Relaxed point defects in Y3BiO6 (R-3)

Each is one defect in a periodic cell, named by the atoms that it adds and removes. Nearby atoms may have rearranged, and its site needn't be the most stable one. Unless it was free, the lattice is the bulk crystal's, which may come from another functional.

Pt in place of one Bi atom (Bi5O36PtY18, charge +1), relaxed in r2SCAN:
60
Lattice="4.8427 -8.3878 0 -4.8427 -8.3878 0 0 0 -11.4816" pbc="T T T"
O -1.175 -12.764 -10.657
O 1.955 -11.412 -10.657
O -0.78 -9.378 -10.658
O 3.26 -8.173 -10.183
O -3.866 -7.131 -10.183
O 0.6 -1.479 -10.182
Y 0.909 -7.782 -10.099
Y -2.354 -5.284 -10.099
Y 1.442 -3.71 -10.1
Bi -0.001 -11.184 -9.48
O -1.085 -6.957 -9.281
O 1.726 -5.849 -9.279
O -0.641 -3.975 -9.275
Y -0.883 -14.585 -9.162
Y 3.383 -10.25 -9.158
Y -2.501 -8.724 -9.163
O 0.916 -13.258 -8.487
O -2.255 -10.943 -8.488
O 1.338 -9.355 -8.486
Bi 0.003 -5.593 -7.61
O -0.889 -14.914 -6.916
O 3.672 -10.091 -6.913
O -2.787 -8.55 -6.92
Y 0.918 -13.447 -6.258
Y -2.42 -10.845 -6.26
Y 1.501 -9.259 -6.258
O -1.678 -5.364 -6.052
O 0.64 -7.159 -6.041
O 1.039 -4.256 -6.037
Bi 0 -0.001 -5.741
O -1.039 -12.522 -5.445
O 1.678 -11.414 -5.431
O -0.641 -9.618 -5.441
Y -1.503 -7.52 -5.226
Y 2.42 -5.934 -5.223
Y -0.918 -3.333 -5.223
O 2.786 -8.228 -4.565
O -3.672 -6.687 -4.568
O 0.889 -1.865 -4.567
Bi -0.002 -11.184 -3.872
O -1.339 -7.424 -2.997
O 2.252 -5.835 -2.994
O -0.917 -3.521 -2.995
Y 2.502 -8.055 -2.323
Y -3.384 -6.529 -2.323
Y 0.882 -2.193 -2.322
O 0.639 -12.804 -2.208
O -1.726 -10.929 -2.204
O 1.084 -9.82 -2.201
Bi -0.002 -5.593 -2.002
Y -1.444 -13.068 -1.383
Y 2.351 -11.495 -1.384
Y -0.911 -8.996 -1.383
O -0.601 -15.299 -1.3
O 3.864 -9.649 -1.301
O -3.262 -8.606 -1.298
O 0.781 -7.401 -0.826
O -1.957 -5.365 -0.825
O 1.174 -4.014 -0.825
Pt 4.84 -8.39 0

Pt in place of one Bi atom (Bi5O36PtY18, charge +3), loosely relaxed in r2SCAN:
60
Lattice="4.8427 -8.3878 0 -4.8427 -8.3878 0 0 0 -11.4816" pbc="T T T"
O -1.277 -12.852 -10.625
O 2.108 -11.451 -10.625
O -0.804 -9.221 -10.621
O 3.255 -8.145 -10.163
O -3.836 -7.11 -10.164
O 0.607 -1.486 -10.161
Y 0.932 -7.808 -10.098
Y -2.381 -5.271 -10.094
Y 1.474 -3.671 -10.099
Bi 0.012 -11.173 -9.535
Y -0.86 -14.587 -9.136
Y 3.394 -10.22 -9.135
Y -2.51 -8.711 -9.136
O -1.016 -6.859 -9.052
O -0.584 -4.054 -9.05
O 1.634 -5.831 -9.045
O 0.856 -13.177 -8.517
O -2.154 -10.904 -8.519
O 1.321 -9.436 -8.516
Bi 0.011 -5.584 -7.662
O -0.826 -14.943 -6.896
O 3.683 -10.021 -6.893
O -2.832 -8.572 -6.896
Y 0.893 -13.406 -6.273
Y -2.364 -10.827 -6.272
Y 1.499 -9.295 -6.274
O 0.624 -7.086 -6.289
O -1.605 -5.364 -6.301
O 0.997 -4.298 -6.286
Bi -4.833 -8.376 -5.711
O -1.064 -12.525 -5.459
O 1.711 -11.432 -5.435
O -0.623 -9.571 -5.441
Y 2.434 -5.927 -5.251
Y -1.509 -7.507 -5.25
Y -0.902 -3.309 -5.244
O 2.674 -8.167 -4.625
O -3.57 -6.598 -4.62
O 0.919 -1.978 -4.624
Bi 0.004 -11.175 -3.813
O -1.309 -7.396 -3.02
O 2.24 -5.815 -3.02
O -0.906 -3.54 -3.016
Y 2.491 -8.046 -2.331
Y -3.366 -6.503 -2.332
Y 0.898 -2.198 -2.333
O 0.639 -12.78 -2.192
O -1.703 -10.912 -2.189
O 1.082 -9.824 -2.201
Bi 0.009 -5.584 -1.991
Y -1.457 -13.081 -1.382
Y 2.388 -11.484 -1.385
Y -0.91 -8.95 -1.378
O -0.589 -15.302 -1.307
O 3.883 -9.627 -1.307
O -3.267 -8.591 -1.306
O 0.817 -7.39 -0.799
O -1.959 -5.372 -0.799
O 1.169 -3.98 -0.8
Pt -4.835 -8.379 -0.002

Pt in place of one Bi atom (Bi5O36PtY18, charge -1), loosely relaxed in r2SCAN:
60
Lattice="4.8427 -8.3878 0 -4.8427 -8.3878 0 0 0 -11.4816" pbc="T T T"
O -1.16 -12.795 -10.697
O 2.061 -11.346 -10.723
O -0.866 -9.232 -10.678
O 3.303 -8.091 -10.104
Y 0.962 -7.767 -10.117
Y 1.488 -3.638 -10.087
O 0.665 -1.434 -10.112
Y -2.332 -5.214 -10.014
Bi 0.014 -11.118 -9.548
O -3.649 -6.837 -9.464
O -0.947 -6.887 -9.284
O 1.74 -5.797 -9.272
Y 3.427 -10.184 -9.188
O -0.584 -3.911 -9.236
Y -0.827 -14.538 -9.127
Y -2.492 -8.608 -9.127
O -2.152 -10.951 -8.461
O 1.32 -9.368 -8.494
O 0.862 -12.857 -8.372
Bi 0.053 -5.587 -7.663
O -0.866 -14.882 -6.889
O 3.667 -10.075 -6.925
O -2.755 -8.581 -6.848
Y -2.392 -10.85 -6.254
Y 1.5 -9.288 -6.258
Y 0.902 -13.4 -6.239
O 0.634 -7.172 -6.079
O -1.704 -5.37 -6.113
O 1.06 -4.243 -6.049
Bi -0.001 -0.001 -5.742
O -1.061 -12.535 -5.434
O 1.703 -11.407 -5.376
O -0.633 -9.604 -5.408
Y -1.498 -7.488 -5.231
Y 2.392 -5.928 -5.23
Y -0.905 -3.381 -5.239
O 2.752 -8.198 -4.635
O -3.665 -6.707 -4.555
O 0.864 -1.898 -4.593
Bi -0.051 -11.192 -3.821
O -0.859 -3.922 -3.109
O -1.326 -7.409 -2.991
O 2.146 -5.834 -3.019
Y 2.496 -8.178 -2.356
Y 0.827 -2.241 -2.354
Y -3.436 -6.595 -2.291
O 0.583 -12.865 -2.248
O -1.739 -10.98 -2.212
O 0.944 -9.89 -2.197
O 3.653 -9.942 -2.013
Bi -0.018 -5.657 -1.932
Y 2.335 -11.564 -1.472
O -0.673 -15.343 -1.363
Y -1.487 -13.136 -1.398
Y -0.967 -9.01 -1.365
O -3.305 -8.687 -1.38
O 0.866 -7.545 -0.808
O -2.068 -5.432 -0.759
O 1.162 -3.988 -0.786
Pt 0.001 -0.001 -0.002

Pt in place of one Bi atom (Bi5O36PtY18, charge -3), loosely relaxed in r2SCAN:
60
Lattice="4.8427 -8.3878 0 -4.8427 -8.3878 0 0 0 -11.4816" pbc="T T T"
Bi -4.804 -8.335 -11.443
O -1.173 -12.852 -10.74
O 1.987 -11.425 -10.723
O -0.855 -9.275 -10.719
Y 0.917 -7.792 -10.085
Y -2.376 -5.279 -10.082
Y 1.476 -3.693 -10.119
O 0.673 -1.57 -9.952
O 3.157 -8.141 -9.915
O -3.768 -7.02 -9.802
Bi -0.003 -11.184 -9.558
O -0.634 -4.004 -9.43
O -1.02 -6.921 -9.255
O 1.714 -5.819 -9.336
Y 3.376 -10.308 -9.15
Y -2.442 -8.696 -9.056
Y -0.916 -14.535 -9.047
O 0.884 -13.034 -8.471
O -2.106 -11.028 -8.466
O 1.199 -9.451 -8.493
Bi 0.021 -5.53 -7.662
O 3.521 -10.351 -7.046
O -0.987 -14.681 -6.934
O -2.582 -8.597 -6.944
Y -2.377 -10.763 -6.256
Y 1.594 -9.294 -6.287
Y 0.856 -13.488 -6.236
O 0.628 -7.141 -6.223
O -1.69 -5.352 -6.215
O 1.056 -4.2 -6.064
O 1.663 -11.461 -5.395
O -0.55 -9.589 -5.446
O -1.051 -12.483 -5.336
Y -1.552 -7.493 -5.332
Y 2.4 -5.895 -5.301
Y -0.913 -3.307 -5.285
O -3.717 -10.258 -4.553
O 2.542 -8.056 -4.621
O -3.501 -6.5 -4.601
Pt 4.344 -8.999 -4.539
Bi 0.018 -11.141 -3.881
O -1.177 -7.337 -3.074
O 2.072 -5.765 -3.042
O -0.857 -3.718 -3.03
Y -3.402 -6.527 -2.483
Y 2.541 -8.106 -2.407
Y 0.876 -2.162 -2.395
O 0.64 -12.779 -2.265
O -1.702 -10.925 -2.208
O 1.107 -9.835 -2.188
Bi 0.014 -5.608 -1.965
O -0.66 -15.167 -1.567
Y -1.465 -13.058 -1.456
O -3.111 -8.612 -1.529
Y 2.376 -11.543 -1.423
Y -0.881 -8.962 -1.432
O 3.798 -9.806 -1.296
O 0.893 -7.472 -0.794
O -2.088 -5.43 -0.797
O 1.207 -3.922 -0.814

Pt in place of one Bi atom (Bi5O36PtY18, charge -2, atomic moments summing to 1 μB), relaxed in r2SCAN:
60
Lattice="4.8427 -8.3878 0 -4.8427 -8.3878 0 0 0 -11.4816" pbc="T T T"
Bi -4.804 -8.34 -11.432
O -1.187 -12.862 -10.741
O 2.023 -11.421 -10.719
O -0.854 -9.259 -10.728
Y 0.914 -7.797 -10.097
Y -2.371 -5.27 -10.079
Y 1.474 -3.699 -10.119
O 3.148 -8.153 -9.918
O 0.669 -1.582 -9.943
O -3.759 -7.018 -9.81
Bi -0.001 -11.196 -9.59
O -0.628 -4.015 -9.355
O 1.708 -5.825 -9.334
O -1.014 -6.916 -9.235
Y -0.92 -14.547 -9.05
Y 3.382 -10.306 -9.12
Y -2.438 -8.701 -9.058
O 0.867 -13.035 -8.474
O -2.088 -11.037 -8.476
O 1.181 -9.459 -8.497
Bi 0.037 -5.56 -7.672
O 3.508 -10.309 -7.001
O -0.997 -14.695 -6.927
O -2.589 -8.6 -6.945
Y -2.374 -10.766 -6.289
Y 1.534 -9.301 -6.322
Y 0.835 -13.497 -6.242
O 0.647 -7.162 -6.16
O -1.699 -5.348 -6.222
O 1.043 -4.171 -6.026
O -1.07 -12.482 -5.359
O 1.645 -11.456 -5.4
O -0.574 -9.594 -5.434
Y -1.559 -7.497 -5.325
Y 2.394 -5.89 -5.298
Y -0.973 -3.351 -5.324
Pt 4.485 -8.891 -4.567
O 2.666 -8.152 -4.625
O -3.522 -6.522 -4.602
O -3.71 -10.155 -4.539
Bi 0.004 -11.159 -3.875
O -1.19 -7.331 -3.071
O 2.089 -5.81 -3.059
O -0.852 -3.66 -3.068
Y -3.4 -6.524 -2.471
Y 2.52 -8.08 -2.371
Y 0.889 -2.175 -2.349
O 0.642 -12.783 -2.249
O -1.711 -10.936 -2.213
O 1.108 -9.826 -2.208
Bi 0 -5.605 -1.998
O -0.658 -15.173 -1.555
Y -1.464 -13.072 -1.45
O -3.115 -8.618 -1.525
Y 2.375 -11.538 -1.423
Y -0.891 -8.966 -1.44
O 3.79 -9.786 -1.344
O 0.884 -7.451 -0.814
O -2.054 -5.423 -0.805
O 1.194 -3.925 -0.82

Pt in place of one Bi atom (Bi5O36PtY18, atomic moments summing to 1 μB), loosely relaxed in r2SCAN:
60
Lattice="4.8427 -8.3878 0 -4.8427 -8.3878 0 0 0 -11.4816" pbc="T T T"
O -1.17 -12.778 -10.676
O 2.002 -11.387 -10.684
O -0.818 -9.314 -10.664
O 3.268 -8.138 -10.138
Y 0.933 -7.781 -10.11
Y -2.351 -5.26 -10.062
Y 1.464 -3.681 -10.094
O 0.635 -1.472 -10.149
O -3.762 -6.997 -9.91
Bi 0.008 -11.162 -9.499
O -1.02 -6.926 -9.259
O 1.736 -5.835 -9.276
O -0.612 -3.95 -9.254
Y 3.408 -10.222 -9.172
Y -2.497 -8.664 -9.151
Y -0.847 -14.561 -9.146
O -2.208 -10.942 -8.473
O 1.328 -9.368 -8.483
O 0.894 -13.083 -8.434
Bi 0.03 -5.588 -7.642
O -0.869 -14.904 -6.907
O 3.667 -10.083 -6.919
O -2.776 -8.557 -6.891
Y -2.409 -10.849 -6.254
Y 1.494 -9.276 -6.251
Y 0.907 -13.42 -6.239
O 0.644 -7.167 -6.056
O -1.691 -5.368 -6.081
O 1.051 -4.249 -6.036
Bi -0.001 -0.001 -5.741
O -1.052 -12.529 -5.446
O 1.69 -11.41 -5.401
O -0.644 -9.611 -5.426
Y -1.496 -7.502 -5.232
Y 2.41 -5.929 -5.228
Y -0.909 -3.358 -5.244
O 2.773 -8.222 -4.591
O -3.668 -6.696 -4.564
O 0.867 -1.874 -4.576
Bi -0.031 -11.191 -3.84
O -1.328 -7.411 -3
O 2.206 -5.836 -3.01
O -0.896 -3.695 -3.049
Y 2.495 -8.113 -2.331
Y -3.408 -6.556 -2.311
Y 0.846 -2.218 -2.336
O 0.611 -12.829 -2.228
O -1.737 -10.943 -2.207
O 1.019 -9.853 -2.224
Bi -0.009 -5.617 -1.984
O 3.761 -9.781 -1.573
Y -1.466 -13.098 -1.389
Y 2.35 -11.518 -1.42
Y -0.933 -8.998 -1.372
O -0.635 -15.306 -1.335
O -3.269 -8.64 -1.344
O 0.817 -7.465 -0.818
O -2.003 -5.392 -0.799
O 1.168 -4.001 -0.807
Pt -0.001 -0.002 -0.001

Pt in place of one Bi atom (Bi5O36PtY18, charge +2, atomic moments summing to 0.9 μB), loosely relaxed in r2SCAN:
60
Lattice="4.8427 -8.3878 0 -4.8427 -8.3878 0 0 0 -11.4816" pbc="T T T"
O -1.201 -12.835 -10.669
O 2.031 -11.401 -10.666
O -0.83 -9.324 -10.665
Y 0.885 -7.795 -10.07
Y -2.347 -5.262 -10.068
Y 1.467 -3.726 -10.066
O 3.176 -8.151 -10.023
O -3.809 -7.065 -10.017
O 0.63 -1.56 -10.02
Bi 0.002 -11.184 -9.513
O -1.072 -6.959 -9.159
O 1.722 -5.843 -9.145
O -0.645 -3.979 -9.147
Y -0.892 -14.588 -9.043
Y 3.399 -10.254 -9.046
Y -2.502 -8.704 -9.048
O 0.866 -13.192 -8.449
O -2.171 -10.921 -8.446
O 1.311 -9.435 -8.445
Bi 0 -5.593 -7.55
O -0.744 -15.146 -6.813
O 3.805 -9.849 -6.814
O -3.054 -8.56 -6.809
Y 0.932 -13.492 -6.263
Y -2.466 -10.841 -6.259
Y 1.532 -9.223 -6.259
O 0.683 -7.174 -5.962
O -1.713 -5.393 -5.966
O 1.026 -4.212 -5.962
Pt -4.842 -8.387 -5.741
O -1.025 -12.564 -5.518
O 1.714 -11.384 -5.515
O -0.682 -9.603 -5.519
Y -1.531 -7.554 -5.221
Y 2.467 -5.935 -5.223
Y -0.932 -3.284 -5.218
O 3.055 -8.216 -4.671
O -3.804 -6.927 -4.667
O 0.745 -1.63 -4.669
Bi 0.002 -11.183 -3.93
O -1.31 -7.341 -3.035
O 2.173 -5.855 -3.036
O -0.864 -3.585 -3.032
Y 2.503 -8.072 -2.433
Y -3.398 -6.523 -2.435
Y 0.893 -2.187 -2.438
O 0.646 -12.797 -2.334
O -1.721 -10.933 -2.337
O 1.073 -9.818 -2.323
Bi 0 -5.592 -1.968
O -0.629 -15.216 -1.461
O 3.81 -9.712 -1.464
O -3.174 -8.625 -1.457
Y -1.465 -13.05 -1.415
Y 2.348 -11.514 -1.413
Y -0.883 -8.982 -1.41
O 0.831 -7.452 -0.815
O -2.029 -5.375 -0.815
O 1.202 -3.941 -0.812
Bi 0 -0.001 0
